Relaxed structures from a DFT study of these cases:
- tetrakis(dimethylamido)zirconium adsorbed on a full inhibitor layer of acetic acid (bound by AcOH → C2H3O2* + ½ H2; 5.6 per nm²) on bare TiN(100)
- the reaction [C2H3O2]* + Zr(NMe2)4 → NMe2* + [C2H3O2]Zr(NMe2)3* (Zr(NMe2)4 = tetrakis(dimethylamido)zirconium) at a full inhibitor layer of acetic acid (bound by AcOH → C2H3O2* + ½ H2; 5.6 per nm²) on bare TiN(100)
- the reaction Zr(NMe2)4 → C8H23N4Zr* + H* (by C-H scission, on the surface's metal atoms; Zr(NMe2)4 = tetrakis(dimethylamido)zirconium) at a full inhibitor layer of acetic acid (bound by AcOH → C2H3O2* + ½ H2; 5.6 per nm²) on bare TiN(100)
- tetrakis(dimethylamido)zirconium adsorbed on a full inhibitor layer of acetic acid (bound by AcOH → C2H3O2* + ½ H2; 5.6 per nm²), less one molecule per cell, on bare TiN(100)
- the reaction [C2H3O2]* + Zr(NMe2)4 → NMe2* + [C2H3O2]Zr(NMe2)3* (Zr(NMe2)4 = tetrakis(dimethylamido)zirconium) at a full inhibitor layer of acetic acid (bound by AcOH → C2H3O2* + ½ H2; 5.6 per nm²), less one molecule per cell, on bare TiN(100)

They can include metastable forms and reference structures, such as a clean host or a free molecule. Learned potentials proposed many of the starting structures, and made any amorphous part.

A slab (C28H54N84O20Ti80Zr), relaxed in r2SCAN+rVV10 with the first 80 atoms held:
267
Lattice="13.3585 0 0 0 13.3585 0 0 0 30" pbc="T T F"
N 0 0 6
N 6.679 0 6
Ti 4.676 0.668 6
Ti 11.355 0.668 6
N 2.672 1.336 6
N 9.351 1.336 6
Ti 0.668 2.004 6
Ti 7.347 2.004 6
N 5.343 2.672 6
N 12.023 2.672 6
Ti 3.34 3.34 6
Ti 10.019 3.34 6
N 1.336 4.008 6
N 8.015 4.008 6
Ti 6.011 4.676 6
Ti 12.691 4.676 6
N 4.008 5.343 6
N 10.687 5.343 6
Ti 2.004 6.011 6
Ti 8.683 6.011 6
N 0 6.679 6
N 6.679 6.679 6
Ti 4.676 7.347 6
Ti 11.355 7.347 6
N 2.672 8.015 6
N 9.351 8.015 6
Ti 0.668 8.683 6
Ti 7.347 8.683 6
N 5.343 9.351 6
N 12.023 9.351 6
Ti 3.34 10.019 6
Ti 10.019 10.019 6
N 1.336 10.687 6
N 8.015 10.687 6
Ti 6.011 11.355 6
Ti 12.691 11.355 6
N 4.008 12.023 6
N 10.687 12.023 6
Ti 2.004 12.691 6
Ti 8.683 12.691 6
Ti 0 0 8.112
Ti 6.679 0 8.112
N 4.676 0.668 8.112
N 11.355 0.668 8.112
Ti 2.672 1.336 8.112
Ti 9.351 1.336 8.112
N 0.668 2.004 8.112
N 7.347 2.004 8.112
Ti 5.343 2.672 8.112
Ti 12.023 2.672 8.112
N 3.34 3.34 8.112
N 10.019 3.34 8.112
Ti 1.336 4.008 8.112
Ti 8.015 4.008 8.112
N 6.011 4.676 8.112
N 12.691 4.676 8.112
Ti 4.008 5.343 8.112
Ti 10.687 5.343 8.112
N 2.004 6.011 8.112
N 8.683 6.011 8.112
Ti 0 6.679 8.112
Ti 6.679 6.679 8.112
N 4.676 7.347 8.112
N 11.355 7.347 8.112
Ti 2.672 8.015 8.112
Ti 9.351 8.015 8.112
N 0.668 8.683 8.112
N 7.347 8.683 8.112
Ti 5.343 9.351 8.112
Ti 12.023 9.351 8.112
N 3.34 10.019 8.112
N 10.019 10.019 8.112
Ti 1.336 10.687 8.112
Ti 8.015 10.687 8.112
N 6.011 11.355 8.112
N 12.691 11.355 8.112
Ti 4.008 12.023 8.112
Ti 10.687 12.023 8.112
N 2.004 12.691 8.112
N 8.683 12.691 8.112
Ti 4.676 0.672 10.223
Ti 11.357 0.662 10.239
Ti 0.658 2.003 10.232
Ti 7.359 1.993 10.223
N 5.347 2.671 10.245
Ti 3.336 3.345 10.221
Ti 10.022 3.34 10.233
Ti 6.01 4.676 10.207
Ti 12.691 4.674 10.242
N 4.006 5.348 10.249
Ti 2 6.01 10.226
Ti 8.68 6.005 10.224
N 6.674 6.68 10.25
Ti 11.361 7.343 10.222
Ti 4.666 7.358 10.221
Ti 0.67 8.686 10.22
Ti 7.346 8.679 10.224
N 12.02 9.351 10.247
Ti 3.345 10.023 10.229
Ti 10.01 10.014 10.22
N 1.34 10.691 10.247
Ti 6.014 11.357 10.218
Ti 12.69 11.359 10.219
Ti 2.009 12.701 10.223
Ti 8.687 12.688 10.24
N 0.002 -0.001 10.267
N 2.67 1.343 10.255
N 9.358 1.331 10.267
N 12.02 2.67 10.266
N 1.332 4.006 10.261
N 8.014 4.003 10.252
N 10.688 5.343 10.26
N 0.002 6.678 10.259
N 2.668 8.019 10.257
N 9.351 8.008 10.252
N 5.344 9.354 10.256
N 8.014 10.686 10.256
N 4.01 12.026 10.253
N 10.685 12.018 10.261
N 6.682 13.357 10.257
N 6.007 4.677 12.236
N 6.012 11.356 12.247
N 12.695 11.351 12.248
N 11.371 0.634 12.324
N 4.668 0.703 12.285
N 0.643 1.989 12.312
N 7.36 1.976 12.29
Ti 5.35 2.674 12.343
N 3.368 3.358 12.286
N 9.999 3.37 12.281
Ti 4.011 5.346 12.35
N 2.016 5.991 12.292
N 8.649 5.994 12.297
N 4.657 7.378 12.286
N 11.376 7.358 12.288
N 7.354 8.648 12.287
N 0.658 8.712 12.285
Ti 12.021 9.35 12.344
N 9.99 9.994 12.284
Ti 1.345 10.687 12.348
N 2.037 12.711 12.285
Ti 9.361 1.316 12.388
Ti 2.673 1.361 12.366
Ti 12.023 2.664 12.383
Ti 1.332 4.006 12.378
Ti 8 4.003 12.354
N 12.692 4.679 12.365
Ti 10.683 5.357 12.373
Ti 0.011 6.681 12.375
Ti 6.666 6.672 12.354
Ti 2.666 8.028 12.373
Ti 9.339 7.997 12.358
Ti 5.339 9.36 12.368
N 3.346 10.027 12.354
Ti 8.012 10.676 12.367
Ti 4.014 12.041 12.362
Ti 10.684 12.003 12.378
N 8.686 12.682 12.383
Ti 0.008 13.337 12.392
Ti 6.686 13.356 12.37
O 1.272 10.974 14.348
O 9.629 1.641 14.399
O 2.6 1.716 14.403
O 11.63 2.653 14.387
O 5.641 2.821 14.37
O 1.573 3.718 14.385
O 7.638 3.851 14.384
O 4.305 5.548 14.375
O 10.503 5.696 14.395
O 6.312 6.561 14.388
O 0.314 6.882 14.384
O 9.485 7.701 14.381
O 2.329 7.879 14.389
O 5.698 9.48 14.388
O 11.873 9.629 14.353
O 7.727 10.449 14.384
O 10.866 11.638 14.391
O 4.302 12.257 14.379
O 0.302 12.995 14.425
O 6.33 13.227 14.384
C 10.516 2.38 14.923
C 5.25 6.165 14.948
C 11.382 10.629 14.95
C 0.948 12.04 14.949
C 2.204 2.783 14.957
C 6.644 3.317 14.955
C 10.006 6.708 14.966
C 1.306 7.407 14.965
C 6.761 9.866 14.956
C 5.284 12.806 14.957
H 9.344 3.678 16.049
C 10.192 3.02 16.239
C 2.561 3.005 16.398
H 3.441 3.655 16.391
C 5.067 6.487 16.403
H 4.549 7.45 16.441
C 6.908 9.573 16.421
C 11.43 10.622 16.449
C 1.415 12.164 16.371
H 2.153 12.969 16.392
C 5.191 13.001 16.442
H 10.056 13.122 16.365
H 12.053 1 16.453
C 6.661 3.246 16.457
C 10.006 6.726 16.469
C 1.282 7.45 16.466
H 7.373 8.585 16.493
H 8.496 0.539 16.591
H 4.745 0.628 16.608
H 0.422 1.177 16.637
H 11.032 3.606 16.598
H 8.613 12.141 16.554
H 7.22 2.35 16.741
H 1.886 11.235 16.685
H 5.65 3.156 16.85
H 9.093 6.231 16.813
H 1.836 6.583 16.837
H 0.259 7.391 16.832
H 10.002 7.75 16.837
H 1.778 8.351 16.824
H 12.004 9.775 16.817
H 10.415 10.589 16.847
H 11.888 11.552 16.793
H 2.807 2.072 16.901
H 1.757 3.525 16.915
H 7.169 4.11 16.883
H 4.44 5.744 16.892
H 10.859 6.172 16.857
H 6.024 6.587 16.911
H 5.938 9.538 16.913
H 7.566 10.296 16.899
H 4.548 12.248 16.893
H 6.182 12.997 16.891
C 9.116 13.05 16.918
H 9.892 2.274 16.977
H 0.604 12.435 17.049
C 12.822 1.374 17.131
H 12.72 2.465 17.204
N 12.729 0.734 18.425
N 9.326 13.043 18.353
H 7.443 0.528 18.831
H 7.48 12.117 18.83
H 1.438 0.781 18.886
H 0.045 9.907 18.944
H 11.021 9.199 19.109
C 8.073 13.015 19.074
C 0.469 1.122 19.286
Zr 11.177 13.015 19.277
H 0.534 2.216 19.399
H 0.5 11.494 19.584
C 13.176 10.652 19.726
N 11.801 11.09 19.666
H 9.844 10.338 19.787
C 10.88 9.993 19.862
H 10.318 2.146 20.153
H 8.245 13.017 20.153
H 0.355 0.695 20.288
H 0.054 10.184 20.694
H 11.008 9.525 20.85
N 10.85 0.38 21.168
C 10.407 1.759 21.177
H 9.419 1.872 21.65
H 11.108 2.418 21.712
H 11.336 12.157 22.435
C 10.994 13.191 22.492
H 10.042 13.206 23.047
H 11.721 0.4 23.095

A slab (C28H54N84O20Ti80Zr), relaxed in r2SCAN+rVV10 with the first 80 atoms held:
267
Lattice="13.3585 0 0 0 13.3585 0 0 0 30" pbc="T T F"
N 0 0 6
N 6.679 0 6
Ti 4.676 0.668 6
Ti 11.355 0.668 6
N 2.672 1.336 6
N 9.351 1.336 6
Ti 0.668 2.004 6
Ti 7.347 2.004 6
N 5.343 2.672 6
N 12.023 2.672 6
Ti 3.34 3.34 6
Ti 10.019 3.34 6
N 1.336 4.008 6
N 8.015 4.008 6
Ti 6.011 4.676 6
Ti 12.691 4.676 6
N 4.008 5.343 6
N 10.687 5.343 6
Ti 2.004 6.011 6
Ti 8.683 6.011 6
N 0 6.679 6
N 6.679 6.679 6
Ti 4.676 7.347 6
Ti 11.355 7.347 6
N 2.672 8.015 6
N 9.351 8.015 6
Ti 0.668 8.683 6
Ti 7.347 8.683 6
N 5.343 9.351 6
N 12.023 9.351 6
Ti 3.34 10.019 6
Ti 10.019 10.019 6
N 1.336 10.687 6
N 8.015 10.687 6
Ti 6.011 11.355 6
Ti 12.691 11.355 6
N 4.008 12.023 6
N 10.687 12.023 6
Ti 2.004 12.691 6
Ti 8.683 12.691 6
Ti 0 0 8.112
Ti 6.679 0 8.112
N 4.676 0.668 8.112
N 11.355 0.668 8.112
Ti 2.672 1.336 8.112
Ti 9.351 1.336 8.112
N 0.668 2.004 8.112
N 7.347 2.004 8.112
Ti 5.343 2.672 8.112
Ti 12.023 2.672 8.112
N 3.34 3.34 8.112
N 10.019 3.34 8.112
Ti 1.336 4.008 8.112
Ti 8.015 4.008 8.112
N 6.011 4.676 8.112
N 12.691 4.676 8.112
Ti 4.008 5.343 8.112
Ti 10.687 5.343 8.112
N 2.004 6.011 8.112
N 8.683 6.011 8.112
Ti 0 6.679 8.112
Ti 6.679 6.679 8.112
N 4.676 7.347 8.112
N 11.355 7.347 8.112
Ti 2.672 8.015 8.112
Ti 9.351 8.015 8.112
N 0.668 8.683 8.112
N 7.347 8.683 8.112
Ti 5.343 9.351 8.112
Ti 12.023 9.351 8.112
N 3.34 10.019 8.112
N 10.019 10.019 8.112
Ti 1.336 10.687 8.112
Ti 8.015 10.687 8.112
N 6.011 11.355 8.112
N 12.691 11.355 8.112
Ti 4.008 12.023 8.112
Ti 10.687 12.023 8.112
N 2.004 12.691 8.112
N 8.683 12.691 8.112
Ti 4.678 0.673 10.225
Ti 11.354 0.663 10.228
Ti 0.661 2.007 10.226
Ti 7.359 1.994 10.224
N 5.348 2.672 10.25
Ti 3.34 3.346 10.223
Ti 10.022 3.339 10.229
Ti 6.012 4.675 10.209
Ti 12.691 4.676 10.242
Ti 2 6.012 10.228
Ti 8.683 6.005 10.223
Ti 11.362 7.344 10.226
Ti 4.665 7.357 10.222
Ti 0.669 8.688 10.227
Ti 7.346 8.678 10.224
Ti 3.341 10.024 10.233
Ti 10.011 10.01 10.221
Ti 6.012 11.355 10.218
Ti 12.69 11.355 10.218
Ti 2.01 12.7 10.221
Ti 8.682 12.686 10.236
N 0.002 0.001 10.256
N 2.671 1.344 10.255
N 9.356 1.331 10.263
N 12.021 2.672 10.26
N 1.334 4.008 10.261
N 8.017 4.002 10.253
N 4.007 5.349 10.251
N 10.689 5.343 10.261
N 0.002 6.68 10.262
N 6.675 6.679 10.25
N 2.667 8.02 10.26
N 9.351 8.007 10.255
N 5.342 9.353 10.255
N 12.02 9.351 10.254
N 1.339 10.692 10.254
N 8.013 10.684 10.256
N 4.009 12.026 10.254
N 10.683 12.017 10.254
N 6.681 13.357 10.257
N 6.011 4.675 12.239
N 6.01 11.355 12.247
N 12.691 11.355 12.246
N 11.368 0.633 12.296
N 4.669 0.705 12.286
N 0.647 1.992 12.296
N 7.365 1.974 12.29
N 3.371 3.358 12.292
N 10.006 3.36 12.294
N 2.017 5.992 12.294
N 8.652 5.993 12.294
N 4.658 7.377 12.288
N 11.377 7.36 12.296
N 7.354 8.646 12.287
N 0.656 8.718 12.295
N 9.989 9.994 12.285
N 2.033 12.716 12.282
Ti 9.362 1.319 12.384
Ti 2.678 1.36 12.363
Ti 5.355 2.68 12.353
Ti 12.018 2.67 12.375
Ti 1.334 4.003 12.376
Ti 8.011 4.002 12.357
N 12.692 4.677 12.371
Ti 4.011 5.349 12.354
Ti 10.688 5.349 12.375
Ti 0.009 6.683 12.379
Ti 6.667 6.67 12.353
Ti 2.663 8.033 12.376
Ti 9.344 7.993 12.365
Ti 5.337 9.357 12.365
Ti 12.019 9.357 12.36
N 3.342 10.03 12.362
Ti 1.342 10.702 12.363
Ti 8.009 10.67 12.368
Ti 4.012 12.039 12.363
Ti 10.677 12.006 12.362
N 8.681 12.679 12.37
Ti 0.001 13.35 12.367
Ti 6.685 13.352 12.37
O 9.696 1.495 14.402
O 2.572 1.694 14.399
O 11.708 2.498 14.376
O 5.686 2.813 14.383
O 1.551 3.7 14.387
O 7.701 3.811 14.381
O 4.315 5.54 14.378
O 10.484 5.66 14.391
O 6.329 6.542 14.385
O 0.32 6.875 14.389
O 9.47 7.668 14.393
O 2.333 7.876 14.394
O 5.686 9.474 14.386
O 11.85 9.675 14.375
O 7.71 10.45 14.38
O 1.235 11.049 14.379
O 10.836 11.682 14.373
O 4.295 12.259 14.378
O 0.223 13.054 14.385
O 6.324 13.229 14.392
C 10.701 2.015 14.968
C 2.124 2.734 14.965
C 6.73 3.24 14.954
C 5.278 6.126 14.951
C 9.94 6.643 14.967
C 1.318 7.39 14.97
C 6.737 9.884 14.955
C 11.344 10.682 14.951
C 0.837 12.103 14.951
C 5.27 12.819 14.957
C 2.333 2.867 16.447
C 6.844 3.02 16.436
C 5.134 6.381 16.425
C 6.862 9.665 16.436
C 1.145 12.258 16.411
C 5.144 13.042 16.437
C 10.695 2.073 16.467
C 9.803 6.574 16.462
H 4.55 7.3 16.527
C 1.31 7.395 16.472
C 11.344 10.679 16.451
H 1.973 12.968 16.481
H 4.614 0.632 16.57
H 7.341 2.054 16.576
H 3.247 3.451 16.586
H 7.537 8.816 16.579
H 8.788 6.23 16.681
H 9.808 2.622 16.788
H 11.592 2.568 16.83
H 1.824 6.491 16.81
H 0.289 7.373 16.847
H 1.852 8.261 16.849
H 10.52 10.044 16.791
H 12.271 10.25 16.828
H 1.457 11.308 16.843
H 11.194 11.687 16.835
H 10.628 1.064 16.879
H 2.463 1.895 16.918
H 5.861 2.968 16.901
H 1.506 3.413 16.899
H 7.457 3.792 16.898
H 4.58 5.575 16.904
H 10.515 5.868 16.885
H 6.103 6.528 16.897
H 9.927 7.564 16.9
H 5.897 9.437 16.883
H 7.314 10.537 16.905
H 4.551 12.251 16.894
H 6.122 13.124 16.904
H 0.293 12.671 16.951
H 8.601 13.236 17.348
H 9.003 11.604 17.873
C 8.694 12.588 18.234
H 0.504 1.137 18.364
H 11.833 8.48 18.463
H 7.687 12.485 18.674
H 12.24 1.555 18.925
H 9.155 1.787 18.937
H 9.428 9.092 18.929
C 13.177 1.08 19.222
H 13.106 9.462 19.2
N 9.646 13.102 19.191
H 1.515 12.27 19.319
C 12.117 9.029 19.373
N 12.936 13.079 19.639
C 9.235 1.023 19.725
N 11.16 10.058 19.696
C 9.82 9.534 19.86
H 0.266 1.679 20.031
Zr 11.202 12.076 20.086
C 0.773 12.419 20.118
H 8.256 0.964 20.226
H 12.209 8.288 20.182
H 9.119 10.331 20.15
H 9.957 1.391 20.462
H 0.533 11.425 20.522
H 9.768 8.759 20.64
H 1.261 12.986 20.926
H 11.855 0.894 22.084
N 11.017 12.327 22.132
H 10.194 10.443 22.558
C 11.412 0.191 22.795
C 10.473 11.368 23.067
H 10.558 0.694 23.276
H 12.16 0.005 23.581
H 9.576 11.754 23.576
H 11.2 11.107 23.852

A slab (C28H54N84O20Ti80Zr), relaxed in r2SCAN+rVV10 with the first 80 atoms held:
267
Lattice="13.3585 0 0 0 13.3585 0 0 0 30" pbc="T T F"
N 0 0 6
N 6.679 0 6
Ti 4.676 0.668 6
Ti 11.355 0.668 6
N 2.672 1.336 6
N 9.351 1.336 6
Ti 0.668 2.004 6
Ti 7.347 2.004 6
N 5.343 2.672 6
N 12.023 2.672 6
Ti 3.34 3.34 6
Ti 10.019 3.34 6
N 1.336 4.008 6
N 8.015 4.008 6
Ti 6.011 4.676 6
Ti 12.691 4.676 6
N 4.008 5.343 6
N 10.687 5.343 6
Ti 2.004 6.011 6
Ti 8.683 6.011 6
N 0 6.679 6
N 6.679 6.679 6
Ti 4.676 7.347 6
Ti 11.355 7.347 6
N 2.672 8.015 6
N 9.351 8.015 6
Ti 0.668 8.683 6
Ti 7.347 8.683 6
N 5.343 9.351 6
N 12.023 9.351 6
Ti 3.34 10.019 6
Ti 10.019 10.019 6
N 1.336 10.687 6
N 8.015 10.687 6
Ti 6.011 11.355 6
Ti 12.691 11.355 6
N 4.008 12.023 6
N 10.687 12.023 6
Ti 2.004 12.691 6
Ti 8.683 12.691 6
Ti 0 0 8.112
Ti 6.679 0 8.112
N 4.676 0.668 8.112
N 11.355 0.668 8.112
Ti 2.672 1.336 8.112
Ti 9.351 1.336 8.112
N 0.668 2.004 8.112
N 7.347 2.004 8.112
Ti 5.343 2.672 8.112
Ti 12.023 2.672 8.112
N 3.34 3.34 8.112
N 10.019 3.34 8.112
Ti 1.336 4.008 8.112
Ti 8.015 4.008 8.112
N 6.011 4.676 8.112
N 12.691 4.676 8.112
Ti 4.008 5.343 8.112
Ti 10.687 5.343 8.112
N 2.004 6.011 8.112
N 8.683 6.011 8.112
Ti 0 6.679 8.112
Ti 6.679 6.679 8.112
N 4.676 7.347 8.112
N 11.355 7.347 8.112
Ti 2.672 8.015 8.112
Ti 9.351 8.015 8.112
N 0.668 8.683 8.112
N 7.347 8.683 8.112
Ti 5.343 9.351 8.112
Ti 12.023 9.351 8.112
N 3.34 10.019 8.112
N 10.019 10.019 8.112
Ti 1.336 10.687 8.112
Ti 8.015 10.687 8.112
N 6.011 11.355 8.112
N 12.691 11.355 8.112
Ti 4.008 12.023 8.112
Ti 10.687 12.023 8.112
N 2.004 12.691 8.112
N 8.683 12.691 8.112
Ti 4.669 0.668 10.225
Ti 11.357 0.66 10.236
Ti 0.665 2.003 10.237
Ti 7.357 1.996 10.212
N 5.347 2.669 10.242
Ti 3.339 3.343 10.22
Ti 10.023 3.342 10.223
N 8.016 4.004 10.242
Ti 6.012 4.676 10.2
Ti 12.692 4.673 10.241
N 4.008 5.349 10.246
Ti 1.996 6.012 10.226
Ti 8.685 6.005 10.216
N 6.675 6.68 10.241
Ti 11.368 7.344 10.229
Ti 4.663 7.362 10.221
N 9.354 8.007 10.249
Ti 7.349 8.677 10.215
Ti 3.318 10.034 10.244
Ti 10.014 10.015 10.217
N 8.013 10.684 10.248
Ti 6.009 11.349 10.212
Ti 12.712 11.35 10.239
Ti 8.681 12.687 10.227
N 6.679 13.357 10.245
N 0 0 10.268
N 2.667 1.33 10.259
N 9.356 1.333 10.253
N 12.022 2.67 10.258
N 1.334 4.006 10.26
N 10.691 5.345 10.255
N 0.005 6.688 10.268
N 2.666 8.021 10.264
Ti 0.679 8.718 10.251
N 5.335 9.353 10.256
N 12.023 9.352 10.257
N 1.338 10.692 10.258
N 4.006 12.026 10.26
N 10.689 12.018 10.258
Ti 1.991 12.671 10.258
N 6.015 4.675 12.229
N 6.024 11.352 12.237
Ti 6.707 0.004 12.342
N 11.341 0.645 12.298
N 4.676 0.702 12.281
N 0.651 2.004 12.317
N 7.362 1.982 12.277
Ti 5.357 2.673 12.336
N 3.379 3.356 12.274
N 9.996 3.364 12.277
Ti 8.008 4.001 12.337
Ti 4.027 5.347 12.34
N 2.024 5.984 12.265
N 8.654 5.993 12.281
Ti 6.672 6.672 12.336
N 4.664 7.372 12.288
N 11.378 7.354 12.302
Ti 9.342 7.988 12.348
N 7.352 8.649 12.282
N 0.66 8.731 12.348
N 9.974 9.995 12.251
N 12.694 11.358 12.289
Ti 13.335 0.001 12.367
Ti 9.362 1.322 12.365
Ti 2.675 1.36 12.355
Ti 12.009 2.684 12.36
Ti 1.345 3.997 12.367
N 12.694 4.675 12.369
Ti 10.684 5.355 12.364
Ti 0.001 6.662 12.377
Ti 2.665 8.026 12.371
Ti 5.348 9.344 12.36
Ti 12.021 9.366 12.351
N 3.352 10.025 12.359
Ti 7.998 10.667 12.351
Ti 4.037 12.036 12.359
Ti 10.656 12.018 12.358
N 2.012 12.691 12.387
N 8.679 12.684 12.355
Ti 1.344 10.718 12.716
O 11.613 9.61 14.338
O 4.478 12.237 14.342
O 9.623 1.566 14.412
O 2.721 1.746 14.392
O 11.603 2.629 14.378
O 5.683 2.827 14.373
O 1.724 3.762 14.405
O 7.692 3.843 14.376
O 4.362 5.528 14.386
O 10.45 5.636 14.391
O 6.363 6.556 14.374
O 0.393 6.698 14.379
O 9.413 7.634 14.397
O 2.427 7.655 14.398
O 5.678 9.459 14.385
O 7.703 10.44 14.391
O 10.625 11.624 14.363
O 6.445 13.305 14.387
O 13.089 0.017 14.457
N 1.348 10.807 14.651
C 10.545 2.242 14.949
C 2.432 2.854 14.928
C 6.706 3.294 14.945
C 5.315 6.141 14.945
C 1.471 7.043 14.948
C 10.939 10.524 14.891
H 2.267 12.692 14.938
C 5.399 12.86 14.933
C 9.856 6.593 14.961
H 0.294 9.018 15.021
C 6.731 9.862 14.954
C 0.794 9.82 15.547
C 1.988 11.799 15.486
C 12.945 0.266 15.647
H 0.226 2.289 15.623
H 2.89 11.378 15.948
H 9.683 9.43 16.139
H 3.736 3.908 16.169
H 1.587 9.41 16.189
H 0.051 10.292 16.208
C 0.231 1.443 16.302
C 2.984 3.128 16.298
C 10.429 10.218 16.264
H 1.312 12.077 16.31
C 10.347 2.661 16.38
C 6.781 3.163 16.443
H 9.594 3.452 16.365
H 1.899 5.627 16.428
C 5.18 6.447 16.411
C 9.611 6.449 16.439
C 1.595 6.675 16.397
C 6.849 9.597 16.43
O 12.257 12.834 16.434
C 5.218 13.066 16.413
H 1.262 1.157 16.521
H 8.624 5.989 16.55
H 4.721 7.438 16.472
H 7.301 8.607 16.536
H 4.203 0.061 16.592
H 3.449 2.241 16.721
H 7.428 2.308 16.653
H 9.935 11.082 16.708
H 8.718 13.132 16.695
H 5.945 0.414 16.801
H 11.265 3.059 16.805
H 5.8 2.981 16.874
H 7.242 4.045 16.885
H 4.529 5.737 16.915
H 10.354 5.794 16.891
H 6.156 6.492 16.892
H 0.624 6.759 16.885
H 2.342 7.283 16.901
H 9.595 7.417 16.936
H 5.867 9.576 16.9
H 11.23 9.832 16.896
H 7.501 10.326 16.905
H 5.325 12.107 16.926
H 9.958 1.836 16.979
H 2.202 3.507 16.957
H 13.093 1.69 17.238
C 8.448 13.07 17.753
H 7.693 12.28 17.864
H 7.962 0.656 18.04
Zr 11.598 12.569 18.341
H 0.93 11.176 18.536
H 0.494 9.476 18.599
N 9.599 12.81 18.583
C 0.341 10.443 19.098
N 12.299 10.808 19.125
H 11.578 8.825 19.211
H 0.991 1.623 19.343
N 12.427 0.744 19.425
H 12.194 2.847 19.405
H 0.979 13.218 19.465
H 10.693 1.921 19.575
C 11.487 9.783 19.744
H 10.43 10.063 19.732
C 0.467 0.767 19.797
C 11.748 1.948 19.858
C 9.275 12.686 19.991
H 0.766 10.371 20.111
H 8.584 11.852 20.183
H 8.818 0.245 20.389
H 10.181 12.501 20.588
H 11.778 9.604 20.789
H 0.598 0.841 20.886
H 11.807 2.074 20.95
